Relaxed point defects in Sc2CS (P63/mmc)

Each is one defect in a periodic cell, named by the atoms that it adds and removes. Nearby atoms may have rearranged, and its site needn't be the most stable one. Unless it was free, the lattice is the bulk crystal's, which may come from another functional.

P in place of one S atom (C18PS17Sc36, charge +1), loosely relaxed in r2SCAN+rVV10:
72
Lattice="10.3184 0 0 5.1592 8.936 0 0 0 11.8969" pbc="T T T"
C 3.448 0 0.002
C 1.726 2.981 0.017
C 5.159 2.978 0
C 8.585 2.985 0.014
C 3.441 5.954 0.005
C 6.881 5.954 0.004
C 10.324 5.97 0.007
C 12.034 8.935 0.006
C 15.464 8.927 0.009
Sc 3.434 1.988 1.228
Sc 6.878 1.99 1.229
Sc 10.314 1.996 1.227
Sc 5.159 4.959 1.226
Sc 8.596 4.963 1.232
Sc 12.036 4.961 1.23
Sc 6.874 7.942 1.225
Sc 10.312 7.935 1.237
Sc 13.773 7.944 1.223
S 1.713 0.988 2.979
S 5.155 0.992 2.975
S 8.597 0.988 2.978
S 3.438 3.967 2.978
S 6.876 3.971 2.98
S 10.315 3.967 2.981
S 5.159 6.942 2.973
S 8.593 6.947 2.979
S 12.049 6.951 2.973
Sc 3.435 1.98 4.728
Sc 6.878 1.983 4.724
Sc 10.318 1.983 4.731
Sc 5.16 4.957 4.727
Sc 8.598 4.961 4.726
Sc 12.038 4.961 4.722
Sc 6.878 7.937 4.73
Sc 10.319 7.937 4.722
Sc 13.764 7.938 4.729
C 1.725 2.987 5.942
C 8.585 2.981 5.942
C 5.16 8.924 5.939
C 6.881 0.001 5.956
C 5.157 2.98 5.954
C 3.441 5.955 5.954
C 6.879 5.952 5.956
C 10.322 5.964 5.953
C 8.608 8.933 5.953
Sc 1.712 0.994 7.188
Sc 5.154 0.993 7.177
Sc 8.6 0.993 7.186
Sc 3.44 3.971 7.176
Sc 6.878 3.971 7.179
Sc 10.314 3.964 7.191
Sc 8.597 6.949 7.181
Sc 12.039 6.948 7.179
Sc 5.161 6.954 7.173
S 3.44 1.988 8.928
S 6.879 1.989 8.922
P 10.325 1.985 8.933
S 5.156 4.971 8.928
S 8.598 4.972 8.927
S 12.042 4.96 8.926
S 6.89 7.936 8.926
S 10.326 7.944 8.927
S 13.762 7.94 8.928
Sc 1.72 0.987 10.67
Sc 5.162 0.989 10.675
Sc 8.585 0.989 10.67
Sc 3.441 3.97 10.681
Sc 6.88 3.972 10.674
Sc 10.317 3.96 10.667
Sc 8.601 6.945 10.675
Sc 12.039 6.94 10.676
Sc 5.163 6.953 10.685

P in place of one S atom (C38PS37Sc76, charge -1), relaxed in r2SCAN+rVV10:
152
Lattice="-3.4395 -5.9574 11.8969 -8.5987 -2.9787 -11.8969 1.7197 -14.8934 0" pbc="T T T"
Sc -6.882 -15.886 -10.675
Sc -6.881 -9.93 -10.678
S -5.163 -16.881 -8.921
S -6.883 -13.902 -8.92
S -8.604 -10.923 -8.922
S -6.883 -7.943 -8.923
S -8.602 -4.966 -8.922
Sc -6.88 -15.888 -7.168
Sc -8.599 -12.911 -7.167
Sc -5.162 -12.912 -7.168
Sc -6.882 -9.932 -7.171
Sc -8.601 -6.953 -7.17
Sc -5.162 -6.954 -7.172
Sc -6.88 -3.971 -7.166
C -6.881 -17.885 -5.962
C -8.612 -14.888 -5.962
C -5.152 -14.888 -5.962
C -6.881 -11.903 -5.955
C -5.161 -8.935 -5.95
C -5.15 -2.987 -5.953
C -3.44 -11.913 -5.949
C -8.604 -8.935 -5.948
C -6.88 -5.962 -5.95
Sc -6.88 -19.86 -4.731
Sc -8.592 -16.873 -4.707
Sc -5.171 -16.873 -4.708
Sc -6.881 -13.911 -4.708
Sc -3.442 -13.9 -4.73
Sc -8.601 -10.924 -4.729
Sc -5.164 -10.924 -4.729
Sc -10.322 -7.944 -4.728
Sc -6.88 -7.944 -4.73
Sc -3.443 -7.943 -4.728
Sc -5.162 -4.964 -4.728
Sc -3.444 -1.985 -4.727
S -8.605 -18.88 -2.974
S -5.153 -18.879 -2.974
P -6.879 -15.887 -2.974
S -3.425 -15.887 -2.974
S -8.61 -12.894 -2.974
S -5.154 -12.893 -2.975
S -1.721 -12.906 -2.974
S -10.321 -9.925 -2.974
S -6.882 -9.929 -2.975
S -3.438 -9.925 -2.975
S -8.6 -6.952 -2.974
S -5.162 -6.954 -2.974
S -1.725 -6.947 -2.974
S -3.442 -3.972 -2.974
Sc -10.32 -19.858 -1.22
Sc -6.88 -19.86 -1.218
Sc -8.59 -16.876 -1.24
Sc -5.17 -16.875 -1.241
Sc -1.722 -16.879 -1.22
Sc -10.321 -13.901 -1.217
Sc -6.88 -13.913 -1.24
Sc -3.442 -13.901 -1.219
Sc -0.003 -13.901 -1.221
Sc -8.601 -10.925 -1.221
Sc -5.164 -10.924 -1.222
Sc -1.724 -10.922 -1.219
Sc -10.321 -7.946 -1.221
Sc -6.88 -7.944 -1.218
Sc -3.442 -7.944 -1.22
Sc -5.162 -4.962 -1.221
Sc -1.722 -4.966 -1.218
C -8.602 -20.855 0.001
C -10.332 -17.879 0.006
C -6.881 -17.885 0.014
C -3.43 -17.879 0.005
C -8.612 -14.888 0.014
C -5.153 -14.888 0.013
C -1.72 -14.894 0.001
C 1.716 -14.893 0.001
C -10.323 -11.913 0
C -6.881 -11.902 0.004
C -3.44 -11.914 -0.001
C -0.004 -11.918 0.001
C -8.603 -8.935 0.001
C -5.161 -8.934 0
C -1.724 -8.937 0.001
C -6.88 -5.962 0
C -3.441 -5.959 0.001
C -0.006 -5.957 0.001
C -1.719 -2.979 0.001
Sc -8.601 -18.864 1.22
Sc -5.162 -18.863 1.219
Sc -6.882 -15.887 1.22
Sc -3.445 -15.888 1.219
Sc -0.002 -15.887 1.222
Sc -8.599 -12.91 1.218
Sc -5.163 -12.911 1.219
Sc -1.722 -12.906 1.221
Sc -10.321 -9.929 1.222
Sc -6.88 -9.932 1.222
Sc -3.441 -9.929 1.22
Sc -0.003 -9.929 1.222
Sc -8.601 -6.952 1.221
Sc -5.162 -6.953 1.221
Sc -1.724 -6.949 1.222
Sc -3.444 -3.972 1.222
Sc -0.004 -3.97 1.221
S -6.881 -19.86 2.974
S -8.602 -16.881 2.972
S -5.163 -16.882 2.973
S -1.722 -16.88 2.974
S -6.882 -13.903 2.972
S -3.442 -13.901 2.974
S -0.004 -13.902 2.976
S -8.602 -10.924 2.974
S -5.161 -10.924 2.974
S -1.724 -10.924 2.975
S -6.882 -7.943 2.974
S -3.443 -7.945 2.975
S -5.162 -4.967 2.976
S -1.723 -4.966 2.975
Sc -6.882 -21.846 4.73
Sc -5.161 -18.865 4.728
Sc -6.88 -15.887 4.726
Sc -3.44 -15.885 4.727
Sc -0.002 -15.885 4.731
Sc -5.162 -12.907 4.727
Sc -1.72 -12.909 4.733
Sc -6.882 -9.93 4.726
Sc -3.443 -9.929 4.727
Sc -5.161 -6.951 4.728
Sc -1.722 -6.951 4.728
Sc -3.442 -3.972 4.728
C -5.159 -20.851 5.949
C -3.443 -17.875 5.948
C -5.164 -14.894 5.948
C -1.733 -14.9 5.945
C -6.881 -11.917 5.946
C -3.446 -11.914 5.949
C -5.159 -8.936 5.949
C -1.725 -8.934 5.949
C -3.443 -5.957 5.949
C -1.723 -2.982 5.949
Sc -3.443 -19.856 7.17
Sc -5.163 -16.877 7.167
Sc -1.722 -16.877 7.171
Sc -3.44 -13.899 7.169
Sc -5.164 -10.923 7.168
Sc -1.724 -10.92 7.167
Sc -3.445 -7.942 7.17
S -1.725 -18.868 8.924
S -3.442 -15.886 8.923
S -1.736 -12.906 8.924
S -3.443 -9.928 8.923
S -5.158 -6.952 8.923
Sc -3.438 -13.902 10.676
Sc -3.442 -7.943 10.677
